Relaxed structures from a DFT study of interstitial H in amorphous In-Ga-Zn oxide (In:Ga:Zn = 5:1:6)

They can include metastable forms and reference structures, such as a clean host or a free molecule. Learned potentials proposed many of the starting structures, and made any amorphous part.

A periodic cell (Ga6HIn30O90Zn36, charge +1), relaxed in r2SCAN:
163
Lattice="12.7547 0 0 0 12.7547 0 0 0 12.7547" pbc="T T T"
H 4.865 6.864 0.043
In 7.7 11.596 0.011
O 7.239 0.976 0.132
Zn 12.38 8.443 0.057
In 1.32 11.601 0.064
In 8.817 2.442 0.222
O 7.108 3.819 0.23
O 2.037 1.014 0.312
Zn 10.235 6.106 0.426
Zn 4.801 10.108 0.387
O 0.912 4.336 0.499
Zn 9.787 9.524 0.678
In 11.792 3.455 0.814
O 3.246 11.319 1.102
Zn 3.006 4.693 1.454
O 6.9 7.106 1.457
O 9.108 11.221 1.545
O 9.936 7.74 1.62
O 3.587 8.427 1.633
O 4.738 1.192 1.663
O 0.34 7.751 1.721
O 6.212 9.896 1.741
O 12.719 12.103 1.664
In 6.515 4.955 1.791
Zn 0.536 5.787 1.795
In 10.612 0.302 1.952
In 6.757 1.068 2.157
In 1.19 1.287 2.206
O 12.015 1.989 2.193
O 11.497 5.155 2.215
O 8.897 1.742 2.287
O 4.653 4.908 2.613
O 2.327 2.945 2.73
In 5.363 8.258 2.688
O 8.319 5.012 2.811
O 2.12 5.779 2.891
Zn 7.724 10.448 2.857
Ga 2.989 11.129 2.894
In 8.443 7.079 3.072
In 11.529 7.821 3.13
In 2.055 7.912 3.118
O 6.445 2.87 3.214
In 4.338 2.666 3.296
O 1.655 9.97 3.412
O 7.188 12.261 3.506
O 11.152 9.772 3.59
In 12.666 11.217 3.575
O 1.925 12.612 3.603
In 8.436 3.18 3.821
O 10.733 12.55 3.931
O 4.374 10.74 4.015
Zn 1.729 4.165 4.143
Ga 11.256 4.871 4.059
O 6.33 6.874 4.057
O 8.164 8.956 4.142
O 10.277 6.544 4.301
O 3.796 7.847 4.395
Zn 8.776 0.035 4.556
In 4.49 5.818 4.64
O 0.389 7.629 4.574
Zn 5.543 12.186 4.598
O 4.346 1.084 4.729
O 10.247 3.531 4.686
O 0.12 4.718 4.933
O 3.573 4.004 4.988
Zn 9.742 9.853 4.977
Ga 2.669 0.434 5.216
O 8.317 1.732 5.465
Zn 0.002 9.199 5.665
In 3.592 9.638 5.68
O 12.725 11.204 5.725
In 6.673 7.809 5.884
Zn 11.102 12.235 5.866
O 1.813 1.833 6.004
Zn 0.467 6.295 6.048
O 9.242 11.475 5.975
Zn 10.089 7.072 6.202
Zn 10.063 2.369 6.262
O 10.867 8.883 6.301
O 5.588 9.45 6.389
O 3.018 11.749 6.37
O 6.238 12.443 6.379
Zn 3.438 2.82 6.527
O 1.757 9.245 6.628
O 5.096 6.388 6.672
O 11.278 1.062 6.906
In 6.683 1.724 6.896
O 6.554 3.787 6.889
O 8.242 6.854 6.865
O 11.54 6.195 7.087
Zn 0.358 1.794 7.276
Zn 8.158 4.824 7.284
Zn 1.293 11.234 7.318
Zn 7.849 11.696 7.283
Zn 4.535 12.401 7.406
O 9.702 3.766 7.548
O 1.743 6.502 7.575
Zn 3.596 7.129 7.746
O 4.619 1.571 7.762
Ga 11.233 4.654 7.947
O 3.438 3.865 8.139
O 0.031 3.592 8.177
Zn 10.921 9.035 8.169
O 0.636 0.089 8.308
In 5.446 4.873 8.323
Zn 1.189 8.331 8.301
Zn 5.775 9.675 8.34
O 7.53 0.668 8.537
Zn 1.751 4.746 8.499
Zn 11.416 12.622 8.561
O 4.016 8.8 8.684
O 7.474 10.498 8.723
Zn 7.997 7.221 8.957
O 4.798 11.381 9.009
O 7.547 5.323 9.14
O 1.398 10.263 9.145
O 10.828 10.819 9.132
Ga 4.01 2.335 9.368
O 4.233 6.228 9.427
O 9.619 8.182 9.386
O 12.344 8.262 9.38
Zn 8.881 1.099 9.842
O 10.767 1.203 9.799
O 10.922 5.016 9.803
Zn 1.57 0.179 9.976
In 3.279 10.313 10.049
In 6.356 12.272 10.042
O 2.379 1.933 10.087
Zn 12.387 3.634 10.136
O 5.092 3.719 10.14
O 6.786 8.166 10.122
In 8.972 10.065 10.191
Zn 11.002 7.064 10.323
Zn 4.915 7.833 10.313
O 1.488 4.593 10.469
In 12.454 10.165 10.464
In 8.958 4.625 10.623
O 5.044 1.146 10.766
O 8.225 2.678 10.833
O 8.359 12.069 10.82
In 3.747 5.228 11.171
O 2.769 11.97 11.209
O 12.745 12.236 11.221
Ga 11.544 0.867 11.405
In 6.157 2.678 11.61
O 4.099 9.121 11.577
O 12.502 2.466 11.657
O 8.938 6.414 11.697
Zn 0.78 5.838 11.785
In 1.887 2.816 11.934
O 11.053 9.596 11.965
O 5.373 6.472 12.071
O 11.858 6.675 12.06
In 7.312 7.618 12.142
O 5.691 11.563 12.09
O 8.217 9.544 12.161
O 1.136 9.579 12.15
O 2.502 6.477 12.35
In 4.112 0.259 12.62
O 3.69 3.715 12.62
O 10.078 4.107 12.641
O 10.32 0.922 12.745
Zn 2.625 8.35 12.653

A periodic cell (Ga6HIn30O90Zn36, charge +1), relaxed in HSE06:
163
Lattice="12.7547 0 0 0 12.7547 0 0 0 12.7547" pbc="T T T"
H 4.856 6.881 0.045
O 7.275 0.978 0.131
Zn 12.405 8.44 0.057
In 1.331 11.61 0.06
In 8.828 2.45 0.228
O 2.047 1.028 0.307
O 7.089 3.779 0.267
Zn 10.245 6.118 0.413
Zn 4.824 10.141 0.383
O 0.913 4.351 0.491
Zn 9.785 9.524 0.662
In 11.807 3.469 0.811
O 3.248 11.329 1.108
Zn 3.002 4.629 1.495
O 6.903 7.092 1.454
O 9.088 11.211 1.529
O 4.756 1.212 1.643
O 9.937 7.739 1.627
O 3.565 8.379 1.649
O 0.329 7.742 1.735
O 12.737 12.11 1.664
In 6.517 4.959 1.792
Zn 0.539 5.786 1.802
O 6.181 9.859 1.76
In 10.631 0.338 1.952
In 6.766 1.079 2.138
In 1.21 1.282 2.194
O 12.047 1.992 2.164
O 11.505 5.143 2.219
O 8.907 1.758 2.282
O 4.67 4.884 2.626
O 2.346 2.928 2.74
In 5.343 8.224 2.671
Zn 7.703 10.443 2.834
O 8.274 5.025 2.864
O 2.125 5.769 2.894
Ga 2.978 11.128 2.894
In 8.44 7.087 3.065
In 11.523 7.82 3.133
In 2.04 7.904 3.126
O 6.452 2.838 3.234
In 4.357 2.656 3.309
O 1.645 9.968 3.391
O 7.172 12.268 3.48
O 11.178 9.761 3.615
In 12.665 11.212 3.556
O 1.927 12.619 3.596
In 8.434 3.176 3.818
O 10.719 12.544 3.9
O 4.346 10.755 4.031
Ga 11.258 4.869 4.059
O 6.295 6.89 4.055
O 8.174 8.95 4.115
Zn 1.735 4.154 4.153
O 10.282 6.541 4.292
O 3.765 7.836 4.407
Zn 8.755 0.036 4.544
In 4.47 5.818 4.632
O 0.384 7.63 4.574
Zn 5.539 12.198 4.589
O 4.335 1.084 4.728
O 10.251 3.517 4.655
O 0.12 4.722 4.929
O 3.581 4.004 4.99
Zn 9.736 9.846 4.977
Ga 2.664 0.43 5.211
O 8.311 1.735 5.465
Zn 12.742 9.214 5.647
In 3.575 9.637 5.666
O 12.725 11.22 5.697
Zn 11.1 12.248 5.832
In 6.636 7.771 5.893
O 1.82 1.828 6.007
O 9.237 11.481 5.957
Zn 0.459 6.299 6.053
Zn 10.064 2.372 6.246
Zn 10.085 7.075 6.195
O 10.858 8.885 6.313
O 5.552 9.404 6.393
O 3.019 11.757 6.372
O 6.237 12.449 6.376
Zn 3.446 2.816 6.532
O 1.75 9.264 6.625
O 5.09 6.356 6.665
O 11.27 1.053 6.901
In 6.693 1.715 6.908
O 6.556 3.766 6.927
O 8.224 6.858 6.858
O 11.532 6.197 7.089
Zn 0.351 1.786 7.265
Zn 8.154 4.821 7.294
Zn 1.292 11.239 7.313
Zn 7.846 11.69 7.276
Zn 4.535 12.408 7.407
O 9.713 3.779 7.519
O 1.748 6.508 7.586
O 4.63 1.573 7.776
Zn 3.612 7.109 7.764
Ga 11.235 4.656 7.943
O 3.446 3.858 8.149
O 0.023 3.592 8.168
Zn 10.917 9.05 8.181
O 0.634 0.089 8.311
In 5.451 4.853 8.337
Zn 1.211 8.348 8.31
Zn 5.749 9.683 8.33
O 7.521 0.666 8.546
Zn 1.754 4.744 8.503
Zn 11.42 12.629 8.573
O 3.999 8.79 8.717
O 7.468 10.479 8.703
Zn 7.998 7.215 8.964
O 4.796 11.384 9.017
O 7.561 5.315 9.148
O 1.404 10.279 9.165
O 10.819 10.821 9.154
Ga 4.016 2.338 9.376
O 4.268 6.21 9.434
O 9.618 8.181 9.396
O 12.353 8.286 9.376
O 10.761 1.193 9.818
O 10.914 5.013 9.796
Zn 8.874 1.1 9.854
Zn 1.57 0.179 9.983
In 6.343 12.278 10.045
O 2.4 1.923 10.103
Zn 12.384 3.626 10.127
O 6.789 8.152 10.136
In 3.278 10.318 10.062
O 5.098 3.712 10.157
In 8.944 10.056 10.17
Zn 11.032 7.074 10.303
Zn 4.914 7.838 10.326
O 1.466 4.566 10.461
In 12.451 10.173 10.474
In 8.969 4.634 10.624
O 5.063 1.152 10.783
O 8.238 2.697 10.844
O 8.34 12.057 10.795
In 3.759 5.242 11.181
O 2.783 11.974 11.22
O 12.75 12.242 11.23
Ga 11.549 0.869 11.418
In 6.188 2.676 11.598
O 4.12 9.153 11.585
O 12.503 2.467 11.661
O 8.908 6.387 11.723
Zn 0.784 5.838 11.763
In 1.882 2.826 11.922
O 11.86 6.679 12.049
O 11.082 9.6 11.985
O 5.369 6.488 12.083
In 7.314 7.618 12.143
O 8.216 9.544 12.141
O 5.716 11.594 12.106
O 2.49 6.539 12.227
O 1.142 9.601 12.156
In 4.115 0.269 12.622
O 3.656 3.743 12.614
O 10.088 4.097 12.65
Zn 2.644 8.379 12.652
In 7.732 11.615 12.742
O 10.32 0.917 12.751

A periodic cell (Ga6HIn30O90Zn36, charge -1), relaxed in r2SCAN:
163
Lattice="12.7547 0 0 0 12.7547 0 0 0 12.7547" pbc="T T T"
Zn 12.448 8.471 0.004
In 7.568 11.428 0.046
In 1.276 11.629 0.025
O 7.301 0.748 0.181
In 8.78 2.335 0.229
O 2 1.072 0.259
Zn 10.367 6.086 0.438
Zn 4.704 10.126 0.397
O 1.042 4.099 0.629
Zn 9.801 9.508 0.652
O 6.915 3.305 0.761
In 11.82 3.461 0.781
O 3.167 11.366 1.109
Zn 0.736 5.904 1.256
Zn 3.025 4.502 1.519
In 6.405 5.193 1.489
O 6.906 7.332 1.495
O 9.134 11.173 1.529
O 9.959 7.731 1.596
O 4.71 1.192 1.72
O 0.395 7.805 1.671
O 3.592 8.599 1.667
O 6.223 10.079 1.695
O 12.715 12.08 1.654
In 10.602 0.268 1.933
In 6.752 1.105 2.144
O 11.578 5.256 2.073
In 1.187 1.322 2.169
O 11.996 1.978 2.166
O 8.913 1.721 2.321
O 4.73 4.8 2.65
O 8.12 5.057 2.738
In 5.372 8.448 2.734
O 2.377 2.892 2.814
O 2.099 5.779 2.764
Zn 7.779 10.492 2.875
Ga 2.949 11.125 2.895
In 8.429 7.097 3.056
In 11.566 7.785 3.067
In 2.044 7.875 3.108
In 4.383 2.645 3.397
O 1.678 9.95 3.538
O 7.194 12.262 3.518
O 11.179 9.734 3.575
In 12.658 11.208 3.586
O 1.86 12.609 3.603
O 6.427 2.525 3.672
In 8.36 3.236 3.76
Ga 11.285 4.883 3.913
O 10.769 12.529 3.916
O 4.363 10.718 3.975
Zn 1.732 4.261 4.065
O 6.291 6.99 4.06
O 8.168 8.98 4.137
O 10.268 6.529 4.232
O 3.742 7.824 4.396
Zn 8.769 0.095 4.541
O 10.217 3.58 4.542
In 4.543 5.83 4.628
O 0.377 7.613 4.553
Zn 5.526 12.192 4.567
O 4.258 1.028 4.798
O 0.093 4.704 4.867
Zn 9.757 9.886 4.947
O 3.545 4.063 5.014
Ga 2.577 0.411 5.238
O 8.384 1.756 5.508
In 3.453 9.626 5.631
Zn 12.735 9.154 5.707
O 12.701 11.183 5.749
In 6.671 7.886 5.9
O 9.245 11.512 5.946
Zn 11.099 12.258 5.862
Zn 0.485 6.263 6.01
O 1.787 1.82 6.069
Zn 10.097 7.055 6.141
Zn 10.118 2.439 6.155
O 10.822 8.879 6.272
O 5.484 9.495 6.251
O 2.953 11.718 6.388
O 6.211 12.457 6.363
Zn 3.412 2.832 6.52
O 5.111 6.43 6.707
O 1.694 9.177 6.722
In 6.683 1.74 6.836
O 8.235 6.858 6.814
O 11.264 1.102 6.878
O 6.537 3.804 6.895
O 11.556 6.219 7.05
Zn 8.149 4.826 7.245
Zn 0.325 1.818 7.327
Zn 7.831 11.719 7.26
Zn 1.226 11.202 7.36
Zn 4.492 12.44 7.367
O 9.722 3.814 7.455
O 1.769 6.423 7.495
O 4.615 1.588 7.784
Zn 3.565 7.134 7.768
Ga 11.234 4.689 7.923
O 3.464 3.905 8.119
Zn 10.809 9.085 8.136
O 0.004 3.615 8.182
Zn 5.708 9.826 8.163
O 0.549 0.098 8.329
In 5.455 4.916 8.34
O 7.558 10.204 8.378
O 7.439 0.654 8.55
Zn 1.757 4.726 8.499
Zn 1.207 8.223 8.494
Zn 11.312 12.661 8.541
O 4.041 8.863 8.624
Zn 7.984 7.221 8.893
O 4.785 11.427 9.006
O 7.58 5.326 9.119
O 10.709 10.864 9.118
O 1.361 10.316 9.173
O 12.197 8.347 9.326
Ga 3.995 2.413 9.358
O 9.566 8.177 9.382
O 4.29 6.286 9.519
O 10.611 1.193 9.807
O 10.869 5.064 9.77
Zn 8.733 1.081 9.916
Zn 1.546 0.203 9.961
O 2.348 1.974 10.023
H 1.796 7.527 10.034
O 5.097 3.764 10.12
In 8.77 10.016 10.101
In 3.238 10.311 10.067
In 6.179 12.448 10.145
Zn 12.353 3.8 10.186
Zn 4.975 7.973 10.17
O 6.843 8.141 10.175
O 1.404 4.633 10.443
Zn 10.936 7.13 10.395
In 12.367 10.215 10.413
In 8.956 4.624 10.633
O 8.151 11.964 10.76
O 4.97 1.272 10.886
O 8.077 2.73 10.929
Zn 1.082 6.443 11.072
O 2.75 12.002 11.188
O 12.699 12.266 11.193
Ga 11.51 0.912 11.361
In 4.041 5.414 11.402
O 12.461 2.5 11.599
O 4.118 9.066 11.552
O 9.073 6.424 11.711
In 1.889 2.921 11.843
In 5.98 2.884 11.771
O 12.071 6.65 11.998
O 11.095 9.573 11.975
In 7.327 7.519 12.14
O 8.221 9.482 12.143
O 1.198 9.608 12.115
O 5.542 11.563 12.065
O 5.948 5.809 12.219
O 2.511 6.433 12.487
O 3.792 3.68 12.584
O 10.033 4.042 12.648
In 4.051 0.308 12.677
O 10.319 0.883 12.725
Zn 2.662 8.341 12.681

A periodic cell (Ga6HIn30O90Zn36, charge -1), relaxed in HSE06:
163
Lattice="12.7547 0 0 0 12.7547 0 0 0 12.7547" pbc="T T T"
Zn 12.47 8.461 0.01
In 7.597 11.452 0.023
In 1.286 11.618 0.031
O 7.328 0.765 0.178
In 8.792 2.347 0.228
O 2.008 1.075 0.256
Zn 10.384 6.09 0.428
Zn 4.708 10.15 0.406
O 1.031 4.119 0.611
Zn 9.798 9.509 0.639
O 6.933 3.33 0.719
In 11.83 3.447 0.767
O 3.169 11.375 1.121
Zn 0.678 5.873 1.355
Zn 3.024 4.547 1.488
In 6.413 5.186 1.483
O 6.925 7.317 1.487
O 9.106 11.167 1.515
O 9.97 7.731 1.601
O 4.728 1.204 1.693
O 0.373 7.788 1.697
O 3.575 8.575 1.685
O 6.185 10.036 1.725
O 12.726 12.084 1.652
In 10.618 0.303 1.935
In 6.758 1.108 2.127
O 12.025 1.978 2.15
O 11.566 5.22 2.075
In 1.207 1.32 2.159
O 8.918 1.737 2.311
O 4.727 4.818 2.626
In 5.366 8.385 2.691
O 2.385 2.894 2.792
O 8.101 5.068 2.756
O 2.101 5.789 2.78
Zn 7.746 10.484 2.856
Ga 2.931 11.132 2.902
In 8.436 7.1 3.039
In 11.554 7.811 3.086
In 2.029 7.886 3.117
In 4.385 2.657 3.365
O 1.646 9.959 3.499
O 7.174 12.27 3.498
O 6.428 2.551 3.61
O 11.181 9.747 3.59
In 12.649 11.217 3.573
O 1.857 12.625 3.601
In 8.356 3.238 3.745
Ga 11.277 4.881 3.917
O 10.753 12.535 3.892
O 6.256 6.987 4.05
O 4.317 10.76 4.015
Zn 1.735 4.246 4.055
O 8.174 8.964 4.111
O 10.273 6.532 4.222
O 3.713 7.824 4.409
Zn 8.744 0.096 4.532
O 10.203 3.58 4.53
In 4.507 5.838 4.605
O 0.368 7.627 4.559
Zn 5.514 12.223 4.564
O 4.254 1.062 4.784
O 0.094 4.714 4.85
O 3.555 4.065 4.994
Zn 9.742 9.875 4.953
Ga 2.585 0.422 5.23
O 8.357 1.761 5.499
In 3.458 9.633 5.636
Zn 12.734 9.178 5.699
O 12.697 11.198 5.729
Zn 11.091 12.269 5.834
In 6.631 7.836 5.896
O 9.234 11.516 5.93
Zn 0.469 6.266 6.012
O 1.795 1.825 6.066
Zn 10.098 2.434 6.148
Zn 10.089 7.059 6.136
O 10.817 8.88 6.283
O 5.473 9.451 6.268
O 2.955 11.741 6.392
O 6.206 12.466 6.366
Zn 3.425 2.836 6.509
O 5.101 6.398 6.694
O 1.703 9.205 6.719
O 8.215 6.861 6.809
O 11.255 1.096 6.874
In 6.691 1.731 6.867
O 6.541 3.783 6.928
O 11.538 6.207 7.045
Zn 0.322 1.811 7.311
Zn 8.147 4.823 7.262
Zn 7.824 11.708 7.254
O 9.725 3.816 7.443
Zn 1.234 11.212 7.358
Zn 4.491 12.447 7.381
O 1.766 6.433 7.502
O 4.622 1.591 7.793
Zn 3.575 7.116 7.781
Ga 11.23 4.683 7.924
O 3.467 3.899 8.121
Zn 10.806 9.096 8.148
O 12.752 3.614 8.175
Zn 5.696 9.823 8.169
O 0.555 0.102 8.335
In 5.457 4.899 8.342
O 7.545 10.217 8.398
Zn 1.757 4.729 8.502
Zn 1.213 8.23 8.506
O 7.434 0.65 8.562
O 4.032 8.852 8.649
Zn 11.326 12.667 8.554
Zn 7.984 7.22 8.902
O 4.78 11.423 9.019
O 7.589 5.324 9.128
O 10.712 10.864 9.136
O 1.361 10.328 9.19
O 12.201 8.359 9.328
Ga 3.996 2.416 9.357
O 9.563 8.183 9.393
O 4.318 6.267 9.522
O 10.613 1.174 9.828
O 10.862 5.052 9.767
Zn 8.734 1.081 9.923
Zn 1.547 0.203 9.977
O 2.371 1.965 10.047
O 5.117 3.745 10.118
H 1.809 7.525 10.062
In 8.764 10.015 10.096
In 3.232 10.304 10.077
In 6.174 12.435 10.146
Zn 12.354 3.784 10.178
Zn 4.967 7.969 10.186
O 6.836 8.128 10.184
O 1.394 4.615 10.438
Zn 10.956 7.13 10.381
In 12.368 10.212 10.424
In 8.961 4.628 10.636
O 8.142 11.96 10.751
O 4.988 1.259 10.894
O 8.097 2.739 10.928
Zn 1.104 6.406 11.117
O 2.758 11.99 11.202
O 12.707 12.257 11.207
Ga 11.52 0.902 11.374
In 4.084 5.399 11.401
O 12.472 2.488 11.598
O 4.128 9.088 11.56
O 9.064 6.406 11.721
In 1.895 2.929 11.846
In 6.006 2.855 11.752
O 12.069 6.655 11.993
O 11.122 9.583 11.995
In 7.34 7.516 12.134
O 8.218 9.487 12.127
O 1.212 9.604 12.133
O 5.568 11.583 12.089
O 5.953 5.833 12.231
O 2.573 6.414 12.475
O 3.789 3.68 12.566
O 10.052 4.03 12.644
In 4.049 0.311 12.675
O 10.33 0.892 12.736
Zn 2.688 8.324 12.681

A periodic cell (Ga6HIn30O90Zn36, charge +1), relaxed in r2SCAN:
163
Lattice="12.7547 0 0 0 12.7547 0 0 0 12.7547" pbc="T T T"
In 1.324 11.627 0.03
O 7.282 0.874 0.128
Zn 12.375 8.435 0.065
In 8.812 2.419 0.24
O 2.054 1.029 0.268
Zn 4.878 10.125 0.254
Zn 10.25 6.109 0.422
O 0.958 4.329 0.524
O 6.938 3.428 0.617
Zn 9.775 9.497 0.628
In 11.802 3.469 0.789
O 3.255 11.241 1.058
H 3.782 7.275 1.248
In 6.403 5.25 1.426
Zn 3.011 4.519 1.525
O 6.902 7.388 1.525
O 9.165 11.213 1.485
O 9.954 7.74 1.597
O 3.653 8.181 1.582
O 12.737 12.112 1.629
O 4.724 1.155 1.656
O 0.365 7.744 1.727
O 6.155 10.085 1.708
Zn 0.574 5.776 1.802
In 10.613 0.314 1.931
In 6.762 1.111 2.126
In 1.198 1.295 2.156
O 12.028 2.004 2.175
O 11.514 5.175 2.203
O 8.915 1.76 2.303
O 4.728 4.823 2.597
O 8.117 5.064 2.697
O 2.348 2.92 2.758
Zn 7.799 10.508 2.788
O 2.165 5.765 2.908
In 5.431 8.533 2.862
Ga 3.008 11.165 2.865
In 8.407 7.096 3.063
In 11.502 7.805 3.099
In 1.985 7.881 3.206
In 4.375 2.631 3.332
O 1.696 9.958 3.355
In 12.686 11.229 3.543
O 7.215 12.264 3.469
O 6.417 2.557 3.6
O 1.909 12.6 3.571
O 11.225 9.745 3.653
In 8.347 3.264 3.758
O 4.407 10.659 3.948
O 10.766 12.534 3.892
Ga 11.245 4.879 4.041
O 8.185 9.019 4.038
O 6.299 6.971 4.092
Zn 1.731 4.136 4.182
O 10.238 6.543 4.274
O 3.776 7.872 4.365
Zn 8.775 0.089 4.52
In 4.507 5.808 4.548
Zn 5.566 12.185 4.534
O 0.34 7.6 4.588
O 4.287 0.995 4.709
O 10.156 3.605 4.651
O 0.103 4.704 4.923
O 3.575 4.011 4.992
Zn 9.716 9.881 4.952
Ga 2.612 0.428 5.21
O 8.366 1.748 5.473
Zn 12.672 9.216 5.63
In 3.543 9.644 5.673
O 12.731 11.229 5.698
Zn 11.109 12.271 5.831
O 9.255 11.515 5.942
O 1.799 1.849 5.999
In 6.601 7.742 5.986
Zn 0.452 6.27 6.066
Zn 10.067 2.405 6.217
Zn 10.068 7.075 6.174
O 10.811 8.892 6.296
O 5.564 9.461 6.301
O 2.989 11.727 6.346
O 6.236 12.457 6.335
Zn 3.423 2.846 6.541
O 1.698 9.229 6.588
O 5.041 6.365 6.671
In 6.688 1.754 6.803
O 11.278 1.091 6.881
O 6.545 3.817 6.884
O 8.234 6.848 6.874
O 11.517 6.208 7.074
Zn 7.872 11.762 7.247
Zn 0.343 1.818 7.281
Zn 8.162 4.807 7.284
Zn 1.252 11.232 7.301
Zn 4.521 12.459 7.327
O 9.709 3.766 7.549
O 1.719 6.492 7.599
O 4.622 1.61 7.731
Zn 3.562 7.099 7.761
Ga 11.229 4.667 7.943
O 0.019 3.605 8.169
O 3.446 3.897 8.153
Zn 10.897 9.038 8.161
Zn 5.753 9.783 8.215
O 0.613 0.094 8.293
In 5.445 4.878 8.342
Zn 1.15 8.332 8.271
O 7.521 0.721 8.501
Zn 11.381 12.651 8.537
Zn 1.756 4.745 8.564
O 4.019 8.836 8.599
O 7.461 10.521 8.652
O 4.786 11.435 8.94
Zn 8.01 7.213 8.968
O 7.549 5.33 9.133
O 1.389 10.258 9.121
O 10.81 10.835 9.107
Ga 4.033 2.356 9.364
O 9.612 8.19 9.39
O 12.326 8.274 9.369
O 4.256 6.257 9.489
Zn 8.85 1.153 9.836
O 10.742 1.234 9.789
O 10.9 5.044 9.795
Zn 1.56 0.197 9.951
O 2.386 1.938 10.037
In 3.287 10.358 9.973
In 6.353 12.323 9.988
Zn 12.341 3.658 10.142
O 6.803 8.189 10.118
In 8.925 10.074 10.143
O 5.122 3.725 10.151
Zn 4.946 7.92 10.176
Zn 11.008 7.085 10.349
In 12.427 10.184 10.437
O 1.383 4.567 10.477
In 8.958 4.654 10.618
O 5.043 1.171 10.756
O 8.358 12.078 10.759
O 8.183 2.729 10.889
O 2.769 11.971 11.177
O 12.737 12.247 11.193
Ga 11.537 0.88 11.385
In 4.052 5.332 11.355
O 4.114 9.115 11.51
O 12.5 2.47 11.658
In 6.122 2.697 11.672
O 8.946 6.431 11.713
Zn 0.857 5.845 11.802
In 1.902 2.858 11.86
O 11.063 9.559 11.938
O 5.688 11.571 11.973
O 11.906 6.657 12.066
In 7.263 7.608 12.134
O 8.201 9.544 12.126
O 1.106 9.604 12.128
O 5.795 6.034 12.258
O 2.589 6.519 12.335
Zn 2.565 8.403 12.46
In 4.124 0.256 12.595
O 3.703 3.69 12.614
O 10.323 0.923 12.728
O 10.056 4.107 12.653
In 7.711 11.58 12.718

A periodic cell (Ga6HIn30O90Zn36, charge +1), relaxed in HSE06:
163
Lattice="12.7547 0 0 0 12.7547 0 0 0 12.7547" pbc="T T T"
In 1.331 11.63 0.03
O 7.314 0.896 0.121
Zn 12.389 8.435 0.069
In 8.832 2.433 0.241
O 2.056 1.039 0.265
Zn 4.878 10.163 0.27
Zn 10.271 6.117 0.41
O 0.952 4.344 0.523
O 6.967 3.461 0.555
Zn 9.767 9.498 0.62
In 11.818 3.478 0.793
O 3.246 11.265 1.068
H 3.683 7.225 1.222
In 6.411 5.233 1.427
Zn 3.004 4.509 1.535
O 6.929 7.36 1.521
O 9.124 11.198 1.482
O 4.744 1.175 1.631
O 9.967 7.739 1.604
O 3.617 8.126 1.577
O 12.752 12.114 1.632
O 0.354 7.738 1.744
Zn 0.568 5.775 1.823
O 6.087 10.02 1.765
In 10.627 0.345 1.936
In 6.769 1.11 2.106
In 1.213 1.291 2.149
O 12.053 2.003 2.152
O 11.518 5.158 2.21
O 8.922 1.771 2.291
O 4.731 4.83 2.59
O 8.106 5.065 2.711
O 2.359 2.91 2.761
In 5.415 8.41 2.804
Zn 7.743 10.488 2.778
O 2.165 5.768 2.915
Ga 2.991 11.174 2.871
In 8.423 7.089 3.055
In 11.502 7.811 3.109
In 1.975 7.883 3.214
In 4.386 2.636 3.323
O 1.683 9.959 3.335
O 7.192 12.271 3.448
O 6.426 2.578 3.537
In 12.684 11.23 3.533
O 1.902 12.616 3.574
In 8.35 3.26 3.743
O 11.248 9.74 3.675
O 10.751 12.525 3.867
Ga 11.245 4.874 4.044
O 8.197 8.998 4.022
O 4.355 10.729 3.994
O 6.288 6.941 4.095
Zn 1.736 4.128 4.185
O 10.248 6.541 4.27
O 3.78 7.875 4.343
Zn 8.746 0.084 4.515
In 4.492 5.805 4.544
Zn 5.554 12.217 4.537
O 10.155 3.591 4.626
O 0.344 7.604 4.591
O 4.284 1.033 4.714
O 0.104 4.709 4.917
O 3.585 4.016 4.986
Zn 9.711 9.871 4.951
Ga 2.617 0.439 5.206
O 8.342 1.753 5.466
Zn 12.666 9.231 5.616
In 3.54 9.662 5.654
O 12.729 11.242 5.68
Zn 11.101 12.279 5.803
O 9.244 11.515 5.926
O 1.806 1.856 6.002
In 6.575 7.716 5.976
Zn 0.442 6.273 6.073
Zn 10.055 2.401 6.203
Zn 10.062 7.079 6.173
O 10.807 8.893 6.307
O 5.534 9.416 6.319
O 6.232 12.468 6.342
O 2.989 11.755 6.358
Zn 3.437 2.847 6.541
O 1.711 9.25 6.579
O 5.035 6.345 6.667
In 6.7 1.747 6.836
O 11.267 1.083 6.875
O 6.543 3.797 6.922
O 8.213 6.856 6.868
O 11.507 6.202 7.074
Zn 7.861 11.744 7.243
Zn 0.335 1.814 7.265
Zn 8.155 4.808 7.295
Zn 1.256 11.246 7.294
Zn 4.521 12.467 7.341
O 9.712 3.774 7.521
O 1.725 6.502 7.609
O 4.632 1.614 7.749
Zn 3.578 7.083 7.782
Ga 11.225 4.662 7.939
O 0.008 3.604 8.164
O 3.451 3.894 8.162
Zn 10.893 9.055 8.171
Zn 5.733 9.778 8.218
O 0.614 0.1 8.298
Zn 1.174 8.353 8.273
In 5.448 4.865 8.355
O 7.517 0.709 8.515
Zn 11.393 12.656 8.549
Zn 1.754 4.744 8.569
O 4.003 8.825 8.64
O 7.458 10.499 8.645
Zn 8.009 7.213 8.967
O 4.788 11.431 8.955
O 7.559 5.326 9.143
O 1.393 10.274 9.135
O 10.805 10.837 9.128
Ga 4.037 2.362 9.371
O 9.613 8.189 9.4
O 12.336 8.297 9.36
O 4.287 6.24 9.504
Zn 8.857 1.144 9.838
O 10.748 1.22 9.808
O 10.888 5.039 9.787
Zn 1.559 0.202 9.96
In 3.284 10.365 9.982
In 6.346 12.316 9.996
O 2.407 1.932 10.062
Zn 12.328 3.648 10.138
O 6.801 8.169 10.131
In 8.907 10.059 10.133
O 5.136 3.714 10.162
Zn 4.94 7.921 10.2
Zn 11.042 7.086 10.324
In 12.424 10.186 10.446
O 1.353 4.551 10.472
In 8.963 4.661 10.62
O 8.344 12.063 10.739
O 5.062 1.167 10.766
O 8.218 2.735 10.88
O 2.779 11.973 11.187
O 12.744 12.246 11.203
Ga 11.546 0.878 11.402
In 4.081 5.33 11.371
O 4.125 9.149 11.518
In 6.176 2.675 11.637
O 12.501 2.468 11.667
O 8.931 6.405 11.735
Zn 0.875 5.843 11.796
In 1.894 2.87 11.856
O 11.084 9.572 11.96
O 5.716 11.6 12.011
O 11.919 6.665 12.051
In 7.274 7.598 12.132
O 8.194 9.545 12.112
O 1.111 9.615 12.131
O 5.785 6.062 12.286
O 2.603 6.539 12.286
Zn 2.58 8.42 12.448
In 4.12 0.272 12.594
O 3.67 3.711 12.607
O 10.323 0.91 12.737
O 10.081 4.097 12.655
In 7.75 11.607 12.695
